Relaxed surfaces of NiPd (R-3m)

Miller indices refer to the conventional cell with roughly a = 2.6 Å, c = 25.6 Å. A slab's termination, or an adsorbate's site, needn't be the most stable one. Unless it was free, the lattice is the bulk crystal's, which may come from another functional.

A (0001) slab (2 Ni and 2 Pd atoms, net moment 2 μB), relaxed in RPBE:
4
Lattice="2.7147 0 0 -1.3574 2.351 0 0 0 20.4767" pbc="T T F"
Pd 0 0 7.158
Ni 0 1.567 9.298
Ni 1.357 0.784 11.179
Pd 0 0 13.319

A (0001) slab with O added as an adsorbate (14 Ni, 1 O and 14 Pd atoms, net moment 13.8 μB), relaxed in RPBE with the first 14 atoms held:
29
Lattice="-1.3574 7.0531 0 -6.7869 2.351 0 0 0 20.4767" pbc="T T F"
Pd 0 0 5.908
Pd -4.072 2.351 5.908
Pd -1.357 2.351 5.908
Pd -5.429 4.702 5.908
Pd -2.715 4.702 5.908
Pd -6.787 7.053 5.908
Pd -4.072 7.053 5.908
Ni -2.715 1.567 8.048
Ni -6.787 3.918 8.048
Ni -4.072 3.918 8.048
Ni -1.357 3.918 8.048
Ni -5.429 6.269 8.048
Ni -2.715 6.269 8.048
Ni -6.787 8.62 8.048
Ni -1.356 0.784 9.938
Ni -5.387 3.109 9.938
Ni -2.715 3.136 9.938
Ni -6.83 5.463 9.938
Ni -4.07 5.536 9.938
Ni -1.357 5.486 9.92
Ni -5.43 7.837 9.938
Pd -5.429 4.702 12.022
Pd -2.718 4.725 12.058
Pd -6.805 7.039 12.058
Pd -8.122 9.395 12.058
Pd -4.096 2.367 12.159
Pd -1.332 2.364 12.159
Pd -4.073 7.024 12.159
O -2.714 1.568 13.425

A (0001) slab with O added as an adsorbate (14 Ni, 1 O and 14 Pd atoms, net moment 13.9 μB), relaxed in RPBE with the first 14 atoms held:
29
Lattice="-1.3574 7.0531 0 -6.7869 2.351 0 0 0 20.4767" pbc="T T F"
Pd 0 0 5.908
Pd -4.072 2.351 5.908
Pd -1.357 2.351 5.908
Pd -5.429 4.702 5.908
Pd -2.715 4.702 5.908
Pd -6.787 7.053 5.908
Pd -4.072 7.053 5.908
Ni -2.715 1.567 8.048
Ni -6.787 3.918 8.048
Ni -4.072 3.918 8.048
Ni -1.357 3.918 8.048
Ni -5.429 6.269 8.048
Ni -2.715 6.269 8.048
Ni -6.787 8.62 8.048
Ni -1.357 0.784 9.928
Ni -5.451 3.112 9.934
Ni -2.684 3.127 9.934
Ni -6.819 5.479 9.935
Ni -4.081 5.516 9.934
Ni -1.347 5.517 9.935
Ni -5.408 7.812 9.935
Pd -4.087 2.356 12.042
Pd -5.418 4.712 12.042
Pd -2.712 4.687 12.042
Pd -6.787 7.053 12.046
Pd -1.357 2.385 12.181
Pd -4.101 7.036 12.181
Pd -8.115 9.387 12.181
O -1.357 0.784 13.439
